Relaxed structures from a DFT study of Al on Ga's site at the threading edge (a-type) dislocation in GaN (P63mc)

They can include metastable forms and reference structures, such as a clean host or a free molecule. Learned potentials proposed many of the starting structures, and made any amorphous part.

The defect in the dipole's cell (AlGa339N340), relaxed in r2SCAN:
680
Lattice="27.1075 0 -0.0001 1.6682 27.6389 -0.0003 0 0 10.3674" pbc="T T T"
Ga 19.481 0.193 0.001
Ga 22.837 0.229 0
Ga 16.123 0.282 0.001
Ga 26.235 0.378 0
Ga 12.72 0.479 0
Ga 2.538 0.552 0
Ga 5.942 0.693 0
Ga 9.316 0.666 0
Ga 7.634 3.456 -0.001
Ga 13.753 17.237 -0.001
Ga 10.705 17.379 -0.001
Ga 23.849 19.735 -0.001
Ga 18.464 19.758 0.001
Ga 26.866 19.941 0
Ga 15.446 19.964 0.002
Ga 2.87 20.087 -0.001
Ga 12.345 20.103 0
Ga 6.028 20.169 -0.001
Ga 9.196 20.175 -0.001
Al 21.132 22.33 0.031
Ga 24.701 22.528 0.004
Ga 17.584 22.562 0.005
Ga 14.2 22.763 -0.001
Ga 19.446 25.125 0.005
Ga 22.837 25.102 0.004
Ga 16.016 25.34 0.002
Ga 26.273 25.278 0.002
Ga 2.572 25.456 0
Ga 12.626 25.53 0
Ga 5.944 25.587 -0.001
Ga 9.282 25.617 -0.001
Ga 21.163 19.176 0.122
N 18.025 8.427 1.946
N 21.158 8.381 1.946
N 24.297 8.431 1.945
N 14.929 8.564 1.946
N 27.403 8.574 1.944
N 3.317 8.8 1.935
N 11.913 8.779 1.938
N 6.134 9.197 1.886
N 9.095 9.177 1.889
N 19.625 11.174 1.937
N 22.693 11.173 1.937
N 16.585 11.307 1.939
N 25.739 11.305 1.938
N 1.625 11.538 1.937
N 13.597 11.531 1.938
N 4.56 11.832 1.921
N 10.666 11.819 1.923
N 7.617 11.944 1.917
N 21.158 13.918 1.926
N 18.143 14.032 1.93
N 24.177 14.021 1.929
N 15.176 14.289 1.938
N 27.148 14.283 1.936
N 3.019 14.527 1.933
N 12.201 14.524 1.935
N 6.071 14.662 1.932
N 9.158 14.661 1.932
N 19.674 16.714 1.913
N 22.644 16.697 1.911
N 16.753 17.041 1.937
N 25.566 17.022 1.934
N 1.454 17.246 1.939
N 13.761 17.256 1.94
N 4.512 17.386 1.939
N 7.613 17.435 1.94
N 10.71 17.391 1.941
N 21.166 19.479 1.915
N 18.422 19.781 1.93
N 23.895 19.757 1.927
N 15.425 19.977 1.942
N 26.889 19.951 1.939
N 2.879 20.088 1.944
N 12.336 20.108 1.946
N 6.03 20.166 1.946
N 9.193 20.174 1.947
N 21.132 22.324 1.943
N 19.482 0.171 1.967
N 22.835 0.203 1.966
N 16.125 0.257 1.968
N 26.233 0.344 1.963
N 12.724 0.448 1.967
N 2.536 0.518 1.964
N 9.317 0.643 1.971
N 5.942 0.67 1.97
N 17.84 2.918 1.962
N 21.153 2.89 1.961
N 24.483 2.947 1.96
N 14.499 3.033 1.964
N 0.75 3.084 1.962
N 11.097 3.234 1.969
N 4.168 3.272 1.967
N 7.635 3.445 1.982
N 19.528 5.625 1.956
N 22.787 5.632 1.955
N 16.264 5.697 1.958
N 26.068 5.716 1.956
N 12.963 5.849 1.963
N 2.286 5.877 1.961
N 9.56 6.122 1.974
N 5.703 6.151 1.972
N 17.57 22.539 1.968
N 24.717 22.503 1.966
N 14.192 22.745 1.96
N 28.113 22.697 1.957
N 4.326 22.832 1.955
N 7.613 22.892 1.956
N 10.892 22.863 1.957
N 19.441 25.11 1.975
N 22.843 25.085 1.975
N 26.274 25.246 1.965
N 16.017 25.312 1.968
N 2.571 25.424 1.961
N 12.627 25.506 1.965
N 5.942 25.562 1.962
N 9.282 25.595 1.964
Ga 19.49 2.021 2.591
Ga 16.149 2.107 2.592
Ga 22.827 2.051 2.591
Ga 26.197 2.181 2.592
Ga 12.761 2.295 2.594
Ga 2.495 2.358 2.594
Ga 5.926 2.53 2.597
Ga 9.336 2.505 2.598
Ga 21.158 4.732 2.59
Ga 17.879 4.761 2.59
Ga 24.446 4.788 2.59
Ga 0.661 4.919 2.59
Ga 14.578 4.875 2.591
Ga 4.056 5.11 2.594
Ga 11.204 5.075 2.596
Ga 7.644 5.312 2.634
Ga 16.43 7.536 2.592
Ga 19.577 7.465 2.591
Ga 22.743 7.471 2.591
Ga 25.899 7.553 2.591
Ga 1.901 7.7 2.592
Ga 13.331 7.677 2.593
Ga 4.911 7.912 2.591
Ga 10.319 7.89 2.593
Ga 21.159 10.213 2.59
Ga 18.068 10.261 2.591
Ga 24.254 10.264 2.59
Ga 15.02 10.404 2.591
Ga 27.309 10.413 2.59
Ga 3.196 10.64 2.586
Ga 12.03 10.623 2.587
Ga 6.113 10.986 2.585
Ga 9.113 10.971 2.586
Ga 19.622 12.995 2.587
Ga 22.694 12.994 2.587
Ga 16.588 13.14 2.588
Ga 25.735 13.136 2.587
Ga 1.606 13.381 2.585
Ga 13.614 13.377 2.587
Ga 4.579 13.643 2.588
Ga 10.645 13.634 2.589
Ga 7.614 13.744 2.588
Ga 21.155 15.721 2.581
Ga 24.192 15.837 2.582
Ga 18.126 15.851 2.583
Ga 15.188 16.135 2.587
Ga 27.135 16.126 2.585
Ga 3.021 16.354 2.589
Ga 12.198 16.353 2.59
Ga 6.074 16.481 2.589
Ga 9.151 16.48 2.59
Ga 19.71 18.522 2.567
Ga 22.608 18.5 2.565
Ga 16.855 18.887 2.588
Ga 25.46 18.865 2.586
Ga 1.37 19.08 2.588
Ga 13.841 19.093 2.59
Ga 4.474 19.215 2.588
Ga 10.747 19.221 2.589
Ga 7.613 19.263 2.589
Ga 19.23 21.499 2.566
Ga 23.053 21.464 2.566
Ga 15.809 21.782 2.581
Ga 26.487 21.75 2.58
Ga 2.705 21.911 2.584
Ga 12.506 21.934 2.586
Ga 5.984 21.997 2.587
Ga 9.243 22.005 2.587
Ga 21.138 24.173 2.581
Ga 24.6 24.333 2.588
Ga 17.681 24.374 2.588
Ga 28.02 24.524 2.588
Ga 14.277 24.58 2.589
Ga 4.286 24.666 2.589
Ga 7.617 24.729 2.589
Ga 10.933 24.701 2.59
Ga 22.829 26.944 2.591
Ga 19.459 26.971 2.591
Ga 26.232 27.085 2.591
Ga 16.055 27.157 2.592
Ga 2.534 27.259 2.591
Ga 5.932 27.406 2.591
Ga 9.291 27.444 2.592
Ga 12.653 27.353 2.592
Ga 7.608 8.459 2.716
N 21.158 4.747 4.548
N 17.882 4.775 4.549
N 24.444 4.806 4.547
N 0.655 4.941 4.549
N 16.438 7.532 4.537
N 19.579 7.466 4.538
N 22.741 7.473 4.538
N 25.891 7.552 4.535
N 1.881 7.689 4.53
N 13.35 7.664 4.533
N 4.874 7.886 4.52
N 10.353 7.862 4.523
N 7.606 8.162 4.509
N 18.062 10.249 4.532
N 21.159 10.205 4.532
N 24.259 10.254 4.531
N 15.012 10.385 4.532
N 27.316 10.395 4.53
N 3.204 10.62 4.526
N 12.02 10.602 4.528
N 6.127 10.944 4.503
N 9.098 10.927 4.505
N 19.614 12.979 4.524
N 22.701 12.978 4.523
N 16.571 13.117 4.527
N 25.752 13.114 4.525
N 1.623 13.359 4.528
N 13.597 13.353 4.53
N 4.594 13.62 4.521
N 10.629 13.609 4.522
N 7.614 13.723 4.518
N 21.155 15.695 4.509
N 18.106 15.821 4.515
N 24.211 15.809 4.513
N 15.177 16.111 4.53
N 27.145 16.104 4.528
N 3.031 16.336 4.53
N 12.187 16.334 4.531
N 6.078 16.467 4.529
N 9.147 16.466 4.529
N 22.638 18.443 4.478
N 19.677 18.463 4.481
N 25.451 18.843 4.527
N 16.863 18.863 4.53
N 1.366 19.067 4.536
N 13.845 19.077 4.538
N 4.474 19.209 4.537
N 10.748 19.214 4.538
N 7.613 19.259 4.538
N 2.701 21.923 4.548
N 12.51 21.942 4.55
N 5.984 22.008 4.547
N 9.245 22.014 4.547
N 19.491 2.043 4.556
N 16.147 2.131 4.557
N 22.828 2.075 4.554
N 26.198 2.213 4.553
N 12.759 2.325 4.559
N 2.496 2.391 4.558
N 9.332 2.529 4.568
N 5.928 2.554 4.567
N 14.584 4.893 4.551
N 4.05 5.136 4.558
N 11.207 5.1 4.56
N 7.64 5.324 4.593
N 19.222 21.518 4.559
N 23.059 21.49 4.558
N 15.815 21.791 4.555
N 26.48 21.763 4.553
N 21.137 24.19 4.566
N 17.678 24.404 4.561
N 24.6 24.366 4.559
N 14.275 24.605 4.556
N 28.02 24.555 4.553
N 4.287 24.691 4.552
N 7.618 24.749 4.552
N 10.933 24.721 4.554
N 19.457 26.994 4.563
N 22.83 26.968 4.562
N 26.234 27.12 4.556
N 16.051 27.189 4.559
N 2.537 27.294 4.555
N 5.935 27.435 4.558
N 12.649 27.381 4.56
N 9.291 27.468 4.559
Ga 19.481 0.195 5.184
Ga 22.838 0.231 5.183
Ga 16.121 0.284 5.184
Ga 26.235 0.379 5.183
Ga 12.72 0.48 5.184
Ga 2.538 0.552 5.183
Ga 5.942 0.693 5.183
Ga 9.315 0.666 5.184
Ga 17.84 2.938 5.182
Ga 21.155 2.91 5.181
Ga 24.484 2.973 5.181
Ga 0.75 3.115 5.18
Ga 14.498 3.058 5.181
Ga 4.169 3.306 5.18
Ga 11.095 3.265 5.181
Ga 7.634 3.456 5.183
Ga 19.53 5.634 5.179
Ga 22.787 5.643 5.179
Ga 16.269 5.705 5.178
Ga 26.064 5.728 5.176
Ga 2.28 5.89 5.171
Ga 12.969 5.857 5.173
Ga 9.557 6.145 5.17
Ga 5.705 6.18 5.169
Ga 18.026 8.419 5.181
Ga 21.159 8.377 5.181
Ga 24.296 8.425 5.18
Ga 14.933 8.548 5.182
Ga 27.399 8.561 5.18
Ga 3.308 8.778 5.178
Ga 11.92 8.755 5.18
Ga 6.163 9.141 5.157
Ga 9.062 9.118 5.159
Ga 19.621 11.16 5.182
Ga 22.697 11.159 5.181
Ga 16.575 11.287 5.181
Ga 25.75 11.287 5.18
Ga 1.635 11.516 5.177
Ga 13.586 11.507 5.179
Ga 4.579 11.804 5.174
Ga 10.646 11.79 5.175
Ga 7.616 11.919 5.173
Ga 21.158 13.896 5.18
Ga 18.127 14.007 5.18
Ga 24.192 13.998 5.18
Ga 15.159 14.265 5.178
Ga 27.164 14.261 5.177
Ga 3.036 14.505 5.179
Ga 12.184 14.501 5.18
Ga 6.077 14.647 5.179
Ga 9.15 14.645 5.179
Ga 19.659 16.669 5.177
Ga 22.658 16.655 5.176
Ga 16.744 17.019 5.179
Ga 25.574 17.002 5.178
Ga 1.461 17.228 5.182
Ga 13.753 17.236 5.183
Ga 4.517 17.376 5.182
Ga 7.613 17.427 5.182
Ga 10.705 17.379 5.183
Ga 23.857 19.731 5.184
Ga 18.457 19.754 5.185
Ga 26.868 19.941 5.183
Ga 15.444 19.964 5.185
Ga 2.871 20.087 5.183
Ga 12.344 20.103 5.184
Ga 6.029 20.169 5.183
Ga 9.195 20.175 5.183
Ga 21.129 22.326 5.223
Ga 24.708 22.528 5.187
Ga 17.576 22.562 5.188
Ga 28.107 22.72 5.182
Ga 14.197 22.763 5.183
Ga 4.325 22.851 5.182
Ga 7.614 22.907 5.182
Ga 10.894 22.878 5.182
Ga 19.441 25.132 5.188
Ga 22.842 25.107 5.187
Ga 16.014 25.342 5.186
Ga 26.274 25.28 5.185
Ga 2.572 25.457 5.184
Ga 12.625 25.531 5.184
Ga 5.944 25.587 5.183
Ga 9.282 25.617 5.183
Ga 21.163 19.183 5.307
N 22.835 0.203 7.15
N 26.233 0.343 7.147
N 2.536 0.518 7.148
N 17.84 2.918 7.145
N 21.153 2.89 7.144
N 24.483 2.947 7.144
N 14.499 3.033 7.148
N 0.75 3.084 7.145
N 19.528 5.625 7.139
N 22.787 5.632 7.139
N 16.264 5.697 7.142
N 26.068 5.716 7.14
N 12.963 5.849 7.146
N 2.286 5.877 7.144
N 18.025 8.427 7.13
N 21.158 8.381 7.13
N 24.297 8.431 7.129
N 14.929 8.563 7.129
N 27.403 8.574 7.128
N 3.317 8.8 7.119
N 11.913 8.779 7.122
N 6.134 9.197 7.07
N 9.095 9.177 7.073
N 19.625 11.174 7.121
N 22.693 11.173 7.121
N 16.585 11.307 7.123
N 25.739 11.305 7.121
N 1.625 11.538 7.12
N 13.597 11.531 7.122
N 4.56 11.832 7.105
N 10.666 11.819 7.107
N 7.617 11.944 7.101
N 21.158 13.917 7.109
N 18.143 14.032 7.114
N 24.177 14.021 7.113
N 15.176 14.289 7.122
N 27.148 14.283 7.12
N 3.019 14.527 7.117
N 12.201 14.524 7.119
N 6.071 14.662 7.115
N 9.158 14.661 7.116
N 19.674 16.713 7.096
N 22.644 16.696 7.094
N 16.753 17.041 7.121
N 25.565 17.022 7.118
N 1.454 17.246 7.122
N 13.761 17.256 7.124
N 4.512 17.386 7.123
N 7.613 17.435 7.124
N 10.71 17.391 7.124
N 21.165 19.479 7.1
N 18.423 19.782 7.118
N 23.893 19.759 7.115
N 15.425 19.977 7.125
N 26.888 19.951 7.122
N 2.879 20.088 7.127
N 12.336 20.108 7.129
N 6.03 20.166 7.13
N 9.193 20.174 7.13
N 14.193 22.745 7.144
N 28.112 22.697 7.141
N 4.326 22.832 7.139
N 7.613 22.892 7.14
N 10.892 22.863 7.141
N 26.273 25.246 7.149
N 2.571 25.424 7.145
N 12.627 25.506 7.148
N 5.942 25.562 7.146
N 9.282 25.595 7.147
N 19.482 0.171 7.151
N 16.126 0.256 7.152
N 12.724 0.448 7.151
N 9.317 0.643 7.155
N 5.942 0.67 7.154
N 11.097 3.233 7.152
N 4.169 3.272 7.151
N 7.635 3.445 7.165
N 9.559 6.122 7.158
N 5.703 6.151 7.156
N 21.134 22.316 7.183
N 17.574 22.537 7.155
N 24.712 22.5 7.154
N 19.444 25.109 7.16
N 22.84 25.084 7.159
N 16.017 25.312 7.151
Ga 19.71 18.52 7.75
Ga 22.608 18.498 7.748
Ga 19.49 2.022 7.775
Ga 16.149 2.107 7.776
Ga 22.827 2.05 7.775
Ga 26.197 2.181 7.775
Ga 12.762 2.295 7.778
Ga 2.495 2.358 7.778
Ga 5.926 2.53 7.781
Ga 9.336 2.505 7.781
Ga 21.158 4.732 7.774
Ga 17.879 4.761 7.774
Ga 24.446 4.787 7.773
Ga 0.661 4.919 7.774
Ga 14.579 4.875 7.774
Ga 4.056 5.11 7.778
Ga 11.204 5.075 7.779
Ga 7.644 5.312 7.818
Ga 16.43 7.536 7.776
Ga 19.577 7.465 7.775
Ga 22.743 7.471 7.774
Ga 25.899 7.553 7.775
Ga 1.901 7.7 7.775
Ga 13.331 7.677 7.777
Ga 4.911 7.912 7.775
Ga 10.319 7.89 7.777
Ga 21.159 10.213 7.774
Ga 18.068 10.261 7.775
Ga 24.254 10.264 7.774
Ga 15.02 10.404 7.775
Ga 27.309 10.413 7.773
Ga 3.196 10.64 7.769
Ga 12.03 10.623 7.771
Ga 6.113 10.986 7.769
Ga 9.113 10.971 7.77
Ga 19.622 12.995 7.771
Ga 22.694 12.993 7.771
Ga 16.588 13.139 7.772
Ga 25.735 13.136 7.771
Ga 1.606 13.381 7.769
Ga 13.614 13.377 7.77
Ga 4.579 13.643 7.772
Ga 10.645 13.634 7.772
Ga 7.614 13.744 7.772
Ga 21.155 15.72 7.764
Ga 24.192 15.837 7.766
Ga 18.126 15.85 7.766
Ga 15.188 16.135 7.771
Ga 27.135 16.126 7.769
Ga 3.021 16.354 7.772
Ga 12.198 16.354 7.773
Ga 6.074 16.481 7.773
Ga 9.151 16.48 7.773
Ga 16.855 18.887 7.773
Ga 25.459 18.865 7.771
Ga 1.37 19.08 7.772
Ga 13.841 19.093 7.774
Ga 4.474 19.215 7.772
Ga 10.747 19.221 7.773
Ga 7.613 19.263 7.772
Ga 19.229 21.495 7.77
Ga 23.051 21.461 7.768
Ga 26.486 21.75 7.763
Ga 15.809 21.782 7.765
Ga 2.705 21.911 7.768
Ga 12.506 21.934 7.77
Ga 5.984 21.997 7.77
Ga 9.243 22.005 7.771
Ga 21.138 24.182 7.783
Ga 24.599 24.332 7.772
Ga 17.681 24.373 7.773
Ga 28.019 24.524 7.772
Ga 14.277 24.58 7.773
Ga 4.286 24.666 7.772
Ga 7.617 24.729 7.773
Ga 10.933 24.701 7.773
Ga 22.829 26.945 7.775
Ga 19.459 26.971 7.775
Ga 26.231 27.085 7.775
Ga 16.056 27.157 7.776
Ga 2.534 27.259 7.775
Ga 5.932 27.406 7.775
Ga 9.291 27.444 7.776
Ga 12.653 27.353 7.776
Ga 7.608 8.459 7.9
N 19.491 2.042 9.739
N 16.148 2.129 9.74
N 22.828 2.074 9.738
N 26.198 2.213 9.737
N 12.759 2.324 9.743
N 2.495 2.391 9.741
N 21.158 4.747 9.732
N 17.882 4.775 9.733
N 24.443 4.806 9.731
N 0.655 4.941 9.732
N 14.584 4.892 9.735
N 4.05 5.136 9.742
N 11.208 5.099 9.744
N 16.438 7.532 9.721
N 19.579 7.465 9.722
N 22.741 7.473 9.722
N 25.891 7.552 9.719
N 1.881 7.689 9.714
N 13.35 7.663 9.717
N 4.874 7.886 9.704
N 10.353 7.862 9.707
N 7.606 8.161 9.693
N 18.062 10.249 9.716
N 21.159 10.205 9.716
N 24.259 10.254 9.715
N 15.012 10.384 9.716
N 27.316 10.395 9.714
N 3.204 10.62 9.71
N 12.021 10.602 9.712
N 6.127 10.944 9.687
N 9.098 10.927 9.689
N 19.614 12.979 9.708
N 22.701 12.978 9.707
N 16.571 13.116 9.71
N 25.752 13.114 9.709
N 1.622 13.36 9.712
N 13.598 13.353 9.714
N 4.594 13.62 9.704
N 10.629 13.609 9.706
N 7.614 13.723 9.701
N 21.155 15.695 9.693
N 18.105 15.82 9.698
N 24.212 15.808 9.697
N 15.178 16.112 9.714
N 27.144 16.106 9.712
N 3.031 16.336 9.713
N 12.188 16.334 9.715
N 6.078 16.467 9.712
N 9.147 16.466 9.713
N 22.639 18.441 9.66
N 19.676 18.46 9.663
N 25.446 18.847 9.711
N 16.867 18.867 9.714
N 1.364 19.067 9.72
N 13.846 19.078 9.722
N 4.473 19.21 9.721
N 10.749 19.214 9.722
N 7.613 19.259 9.721
N 15.821 21.791 9.738
N 26.474 21.762 9.736
N 2.699 21.923 9.732
N 12.512 21.942 9.734
N 5.983 22.008 9.731
N 9.245 22.014 9.731
N 17.681 24.402 9.743
N 24.598 24.364 9.741
N 14.277 24.605 9.739
N 28.019 24.554 9.737
N 4.287 24.691 9.736
N 7.618 24.749 9.736
N 10.933 24.721 9.737
N 19.459 26.989 9.746
N 22.828 26.964 9.745
N 26.233 27.118 9.74
N 16.052 27.187 9.743
N 2.536 27.294 9.739
N 5.935 27.435 9.741
N 12.649 27.381 9.743
N 9.291 27.468 9.743
N 9.332 2.528 9.752
N 5.928 2.554 9.751
N 7.64 5.324 9.777
N 19.276 21.53 9.769
N 23.003 21.503 9.767
N 21.137 24.153 9.769
Ga 6.163 9.141 10.341
Ga 9.062 9.118 10.343
Ga 17.84 2.937 10.365
Ga 21.154 2.909 10.365
Ga 24.484 2.972 10.364
Ga 0.749 3.114 10.364
Ga 14.499 3.057 10.365
Ga 4.169 3.306 10.364
Ga 11.095 3.265 10.365
Ga 19.53 5.634 10.363
Ga 22.787 5.642 10.362
Ga 16.269 5.705 10.362
Ga 26.064 5.728 10.36
Ga 2.28 5.89 10.355
Ga 12.969 5.857 10.357
Ga 9.557 6.145 10.354
Ga 5.705 6.18 10.353
Ga 18.026 8.419 10.365
Ga 21.159 8.377 10.364
Ga 24.296 8.425 10.364
Ga 14.933 8.548 10.365
Ga 27.399 8.56 10.364
Ga 3.308 8.778 10.362
Ga 11.92 8.755 10.364
Ga 19.621 11.16 10.365
Ga 22.697 11.159 10.365
Ga 16.575 11.287 10.365
Ga 25.75 11.287 10.364
Ga 1.635 11.516 10.361
Ga 13.586 11.507 10.362
Ga 4.579 11.804 10.357
Ga 10.646 11.79 10.358
Ga 7.616 11.92 10.356
Ga 21.158 13.896 10.363
Ga 18.127 14.007 10.364
Ga 24.193 13.997 10.364
Ga 15.16 14.265 10.362
Ga 27.164 14.262 10.361
Ga 3.036 14.505 10.363
Ga 12.184 14.501 10.364
Ga 6.077 14.647 10.362
Ga 9.15 14.645 10.363
Ga 19.658 16.667 10.362
Ga 22.659 16.653 10.361
Ga 16.745 17.021 10.362
Ga 25.572 17.004 10.361
Ga 1.461 17.229 10.366
Ga 4.517 17.376 10.366
Ga 7.613 17.427 10.366
Ga 28.104 22.72 10.365
Ga 4.324 22.851 10.365
Ga 7.614 22.907 10.366
Ga 10.895 22.878 10.366
